Relaxed structures from a DFT study of CH2CHCHC adsorbed on Si-terminated Mo3Si(110)

They can include metastable forms and reference structures, such as a clean host or a free molecule. Learned potentials proposed many of the starting structures, and made any amorphous part.

A slab (C4H4Mo48Si24), relaxed in rev-vdW-DF2 with the first 32 atoms held:
80
Lattice="11.9807 0 0 -3.9936 11.2955 0 0 0 25" pbc="T T F"
Si 5.99 0 6
Si 9.984 1.412 6
Si 1.997 2.824 6
Si 5.99 4.236 6
Si -1.997 5.648 6
Si 1.997 7.06 6
Si 5.99 8.472 6
Si -1.997 9.884 6
Mo 0.499 0.706 6.865
Mo 3.494 0.706 6.865
Mo -0.499 3.53 6.865
Mo 8.486 3.53 6.865
Mo 4.493 6.354 6.865
Mo 7.488 6.354 6.865
Mo 0.499 9.178 6.865
Mo 3.494 9.178 6.865
Mo 7.987 0.706 7.729
Mo 5.99 2.118 7.729
Mo 3.994 3.53 7.729
Mo 1.997 4.942 7.729
Mo 0 6.354 7.729
Mo -1.997 7.766 7.729
Mo 7.987 9.178 7.729
Mo 5.99 10.589 7.729
Mo 1.498 2.118 8.594
Mo 10.483 2.118 8.594
Mo 6.489 4.942 8.594
Mo 9.485 4.942 8.594
Mo 2.496 7.766 8.594
Mo 5.491 7.766 8.594
Mo -1.498 10.589 8.594
Mo 1.498 10.589 8.594
Si 0.003 0.014 9.432
Si 3.984 1.399 9.438
Si -0.007 4.233 9.422
Si 4.011 5.662 9.446
Si 7.973 7.046 9.439
Si 0.007 8.477 9.428
Si 3.992 9.886 9.446
Si 7.993 2.825 9.455
Mo 6.533 0.773 10.325
Mo 5.463 3.44 10.319
Mo 2.561 3.62 10.312
Mo 1.441 6.268 10.32
Mo -1.438 6.438 10.322
Mo -2.558 9.083 10.317
Mo 6.528 9.264 10.31
Mo 9.42 0.649 10.361
Mo 1.99 0.701 11.149
Mo 0.022 2.151 11.126
Mo 9.986 3.543 11.14
Mo 1.989 9.167 11.138
Mo -0.033 10.558 11.148
Mo 7.99 4.959 11.17
Mo 5.994 6.366 11.174
Mo 3.993 7.77 11.178
Mo 7.546 10.657 12.049
Mo 4.416 2.043 12.064
Mo 0.455 4.877 12.105
Mo 3.536 4.995 12.115
Mo 8.426 7.7 12.114
Mo -0.457 7.829 12.106
Mo 7.582 2.205 12.195
Mo 4.37 10.55 12.192
Si 5.885 0.007 12.711
Si 10.113 1.431 12.742
Si 2.041 2.889 12.686
Si 5.943 4.157 12.692
Si -1.955 5.713 12.691
Si 1.952 6.997 12.689
Si 6.015 8.585 12.709
Si -2.063 9.809 12.687
C 7.476 0.382 13.677
C 7.491 1.545 14.514
C 10.003 1.704 14.655
C 8.648 2.258 14.824
H 6.547 1.933 14.911
H 10.796 2.403 14.95
H 10.133 0.736 15.162
H 8.526 3.251 15.268

A slab (C4H4Mo48Si24), relaxed in rev-vdW-DF2 with the first 32 atoms held:
80
Lattice="11.9807 0 0 -3.9936 11.2955 0 0 0 25" pbc="T T F"
Si 5.99 0 6
Si 9.984 1.412 6
Si 1.997 2.824 6
Si 5.99 4.236 6
Si -1.997 5.648 6
Si 1.997 7.06 6
Si 5.99 8.472 6
Si -1.997 9.884 6
Mo 0.499 0.706 6.865
Mo 3.494 0.706 6.865
Mo -0.499 3.53 6.865
Mo 8.486 3.53 6.865
Mo 4.493 6.354 6.865
Mo 7.488 6.354 6.865
Mo 0.499 9.178 6.865
Mo 3.494 9.178 6.865
Mo 7.987 0.706 7.729
Mo 5.99 2.118 7.729
Mo 3.994 3.53 7.729
Mo 1.997 4.942 7.729
Mo 0 6.354 7.729
Mo -1.997 7.766 7.729
Mo 7.987 9.178 7.729
Mo 5.99 10.589 7.729
Mo 1.498 2.118 8.594
Mo 10.483 2.118 8.594
Mo 6.489 4.942 8.594
Mo 9.485 4.942 8.594
Mo 2.496 7.766 8.594
Mo 5.491 7.766 8.594
Mo -1.498 10.589 8.594
Mo 1.498 10.589 8.594
Si 0.009 0.013 9.438
Si 3.99 1.398 9.431
Si 7.989 2.821 9.446
Si -0.007 4.23 9.428
Si 4.008 5.662 9.439
Si 7.97 7.045 9.446
Si 0.007 8.474 9.422
Si 3.988 9.883 9.455
Mo 9.442 0.639 10.325
Mo 5.453 3.444 10.31
Mo 2.558 3.624 10.317
Mo 1.438 6.27 10.322
Mo -1.44 6.439 10.32
Mo -2.56 9.087 10.313
Mo 6.517 9.268 10.319
Mo 6.554 0.763 10.361
Mo 2.003 0.711 11.149
Mo 0.033 2.149 11.147
Mo 9.992 3.54 11.138
Mo 1.995 9.165 11.141
Mo -0.022 10.557 11.127
Mo 7.987 4.938 11.178
Mo 5.987 6.342 11.174
Mo 3.991 7.749 11.17
Mo 4.435 2.051 12.048
Mo 0.457 4.878 12.106
Mo 3.555 5.007 12.114
Mo 8.444 7.712 12.115
Mo -0.455 7.831 12.105
Mo 7.565 10.664 12.064
Mo 7.611 2.159 12.192
Mo 4.399 10.503 12.195
Si 10.09 1.406 12.71
Si 2.063 2.899 12.687
Si 5.966 4.122 12.709
Si -1.951 5.71 12.689
Si 1.955 6.994 12.691
Si 6.038 8.55 12.692
Si -2.041 9.818 12.687
Si 1.868 11.277 12.742
C 8.5 1.033 13.676
C 4.49 11.165 14.513
C 1.978 11.018 14.659
C 3.329 10.455 14.823
H 5.432 10.775 14.909
H 1.18 10.327 14.961
H 5.851 0.696 15.157
H 3.449 9.46 15.264

A slab (C4H4Mo48Si24), relaxed in rev-vdW-DF2 with the first 32 atoms held:
80
Lattice="11.9807 0 0 -3.9936 11.2955 0 0 0 25" pbc="T T F"
Si 5.99 0 6
Si 9.984 1.412 6
Si 1.997 2.824 6
Si 5.99 4.236 6
Si -1.997 5.648 6
Si 1.997 7.06 6
Si 5.99 8.472 6
Si -1.997 9.884 6
Mo 0.499 0.706 6.865
Mo 3.494 0.706 6.865
Mo -0.499 3.53 6.865
Mo 8.486 3.53 6.865
Mo 4.493 6.354 6.865
Mo 7.488 6.354 6.865
Mo 0.499 9.178 6.865
Mo 3.494 9.178 6.865
Mo 7.987 0.706 7.729
Mo 5.99 2.118 7.729
Mo 3.994 3.53 7.729
Mo 1.997 4.942 7.729
Mo 0 6.354 7.729
Mo -1.997 7.766 7.729
Mo 7.987 9.178 7.729
Mo 5.99 10.589 7.729
Mo 1.498 2.118 8.594
Mo 10.483 2.118 8.594
Mo 6.489 4.942 8.594
Mo 9.485 4.942 8.594
Mo 2.496 7.766 8.594
Mo 5.491 7.766 8.594
Mo -1.498 10.589 8.594
Mo 1.498 10.589 8.594
Si 0.003 0.009 9.433
Si 3.985 1.395 9.437
Si 7.994 2.839 9.443
Si 0.004 4.237 9.449
Si 4 5.655 9.425
Si 7.971 7.042 9.444
Si 0.01 8.482 9.436
Si 3.989 9.874 9.428
Mo 9.422 0.621 10.32
Mo 6.55 0.792 10.32
Mo 5.43 3.458 10.311
Mo 2.555 3.596 10.332
Mo -1.446 6.433 10.31
Mo -2.567 9.092 10.316
Mo 6.544 9.261 10.323
Mo 1.462 6.287 10.359
Mo -0.004 2.107 11.143
Mo 3.989 7.765 11.141
Mo 2.012 9.196 11.139
Mo 1.984 0.672 11.158
Mo 9.978 3.526 11.169
Mo 7.983 4.94 11.167
Mo 5.978 6.345 11.174
Mo -0.004 10.577 11.159
Mo 4.464 2.023 12.069
Mo 7.523 2.182 12.114
Mo 0.477 4.847 12.104
Mo 3.48 5.03 12.141
Mo 8.438 7.692 12.111
Mo -0.451 7.824 12.073
Mo 4.451 10.524 12.113
Mo 7.531 10.65 12.11
Si 6.042 0.055 12.691
Si 9.937 1.345 12.688
Si 2.035 2.779 12.718
Si 5.918 4.174 12.698
Si -1.932 5.707 12.694
Si 6.029 8.527 12.69
Si -2.046 9.795 12.688
Si 1.97 7.17 12.805
C 2.106 4.424 13.634
H 3.467 7.073 14.716
C 2.366 7.163 14.734
C 1.641 4.781 14.946
H 2.116 8.147 15.158
C 1.724 6.05 15.449
H 1.121 4.022 15.541
H 1.198 6.269 16.383

A slab (C4H4Mo48Si24), relaxed in rev-vdW-DF2 with the first 32 atoms held:
80
Lattice="11.9807 0 0 -3.9936 11.2955 0 0 0 25" pbc="T T F"
Si 5.99 0 6
Si 9.984 1.412 6
Si 1.997 2.824 6
Si 5.99 4.236 6
Si -1.997 5.648 6
Si 1.997 7.06 6
Si 5.99 8.472 6
Si -1.997 9.884 6
Mo 0.499 0.706 6.865
Mo 3.494 0.706 6.865
Mo -0.499 3.53 6.865
Mo 8.486 3.53 6.865
Mo 4.493 6.354 6.865
Mo 7.488 6.354 6.865
Mo 0.499 9.178 6.865
Mo 3.494 9.178 6.865
Mo 7.987 0.706 7.729
Mo 5.99 2.118 7.729
Mo 3.994 3.53 7.729
Mo 1.997 4.942 7.729
Mo 0 6.354 7.729
Mo -1.997 7.766 7.729
Mo 7.987 9.178 7.729
Mo 5.99 10.589 7.729
Mo 1.498 2.118 8.594
Mo 10.483 2.118 8.594
Mo 6.489 4.942 8.594
Mo 9.485 4.942 8.594
Mo 2.496 7.766 8.594
Mo 5.491 7.766 8.594
Mo -1.498 10.589 8.594
Mo 1.498 10.589 8.594
Si 0.003 0.008 9.437
Si 3.985 1.408 9.415
Si 8.002 2.827 9.434
Si 4.002 5.652 9.432
Si 7.98 7.053 9.439
Si -0.004 8.465 9.443
Si 3.992 9.87 9.438
Si -0.019 4.217 9.45
Mo 9.454 0.615 10.319
Mo 6.558 0.794 10.318
Mo 5.429 3.441 10.314
Mo 2.554 3.612 10.32
Mo 1.442 6.264 10.303
Mo -2.558 9.114 10.298
Mo 6.563 9.243 10.345
Mo -1.482 6.426 10.363
Mo 7.97 4.911 11.137
Mo 5.983 6.343 11.136
Mo 0.023 10.623 11.121
Mo 1.991 0.719 11.15
Mo -0.008 2.115 11.186
Mo 9.969 3.52 11.174
Mo 3.96 7.741 11.154
Mo 1.994 9.18 11.151
Mo -0.438 7.875 12.04
Mo 4.443 2.057 12.099
Mo 7.541 2.176 12.115
Mo 0.448 4.887 12.091
Mo 3.535 5.008 12.107
Mo 4.407 10.53 12.072
Mo 8.352 7.686 12.158
Mo 7.586 10.591 12.225
Si -1.935 9.858 12.64
Si 6.022 0.075 12.69
Si 9.944 1.317 12.71
Si 2.035 2.896 12.691
Si 5.939 4.169 12.681
Si 1.92 6.986 12.686
Si 5.875 8.494 12.735
Si -1.98 5.647 12.834
C 7.394 8.998 13.683
H 7.316 6.297 14.177
C 8.275 6.78 14.39
C 8.302 8.191 14.446
C 9.422 5.874 14.688
H -2.81 8.668 14.918
H 9.124 4.922 15.148
H -1.758 6.351 15.271

A slab (C4H4Mo48Si24), relaxed in rev-vdW-DF2 with the first 32 atoms held:
80
Lattice="11.9807 0 0 -3.9936 11.2955 0 0 0 25" pbc="T T F"
Si 5.99 0 6
Si 9.984 1.412 6
Si 1.997 2.824 6
Si 5.99 4.236 6
Si -1.997 5.648 6
Si 1.997 7.06 6
Si 5.99 8.472 6
Si -1.997 9.884 6
Mo 0.499 0.706 6.865
Mo 3.494 0.706 6.865
Mo -0.499 3.53 6.865
Mo 8.486 3.53 6.865
Mo 4.493 6.354 6.865
Mo 7.488 6.354 6.865
Mo 0.499 9.178 6.865
Mo 3.494 9.178 6.865
Mo 7.987 0.706 7.729
Mo 5.99 2.118 7.729
Mo 3.994 3.53 7.729
Mo 1.997 4.942 7.729
Mo 0 6.354 7.729
Mo -1.997 7.766 7.729
Mo 7.987 9.178 7.729
Mo 5.99 10.589 7.729
Mo 1.498 2.118 8.594
Mo 10.483 2.118 8.594
Mo 6.489 4.942 8.594
Mo 9.485 4.942 8.594
Mo 2.496 7.766 8.594
Mo 5.491 7.766 8.594
Mo -1.498 10.589 8.594
Mo 1.498 10.589 8.594
Si 0.003 0.009 9.432
Si 3.985 1.395 9.437
Si 7.994 2.839 9.443
Si 4 5.655 9.425
Si 7.971 7.042 9.444
Si 0.01 8.481 9.436
Si 3.989 9.875 9.427
Si 0.004 4.237 9.45
Mo 9.423 0.621 10.319
Mo 6.55 0.793 10.32
Mo 5.429 3.459 10.311
Mo 2.556 3.596 10.333
Mo -1.446 6.433 10.31
Mo -2.567 9.092 10.316
Mo 6.544 9.261 10.323
Mo 1.463 6.286 10.359
Mo -0.005 2.106 11.143
Mo 3.989 7.766 11.14
Mo 2.012 9.197 11.139
Mo 1.984 0.671 11.157
Mo 9.978 3.526 11.169
Mo 7.983 4.94 11.167
Mo 5.978 6.345 11.175
Mo -0.003 10.577 11.158
Mo 4.464 2.022 12.068
Mo 7.523 2.182 12.114
Mo 0.478 4.848 12.106
Mo 3.477 5.029 12.145
Mo 8.438 7.692 12.111
Mo -0.451 7.824 12.073
Mo 4.451 10.524 12.112
Mo 7.531 10.65 12.11
Si 6.043 0.055 12.691
Si 9.937 1.345 12.688
Si 2.034 2.773 12.716
Si 5.918 4.173 12.698
Si -1.932 5.707 12.694
Si 6.029 8.527 12.69
Si -2.047 9.794 12.688
Si 1.969 7.174 12.802
C 2.109 4.41 13.638
H 3.477 6.999 14.705
C 2.382 7.139 14.735
C 1.605 4.776 14.931
H 2.174 8.13 15.165
C 1.693 6.047 15.433
H 1.052 4.028 15.51
H 1.13 6.284 16.341
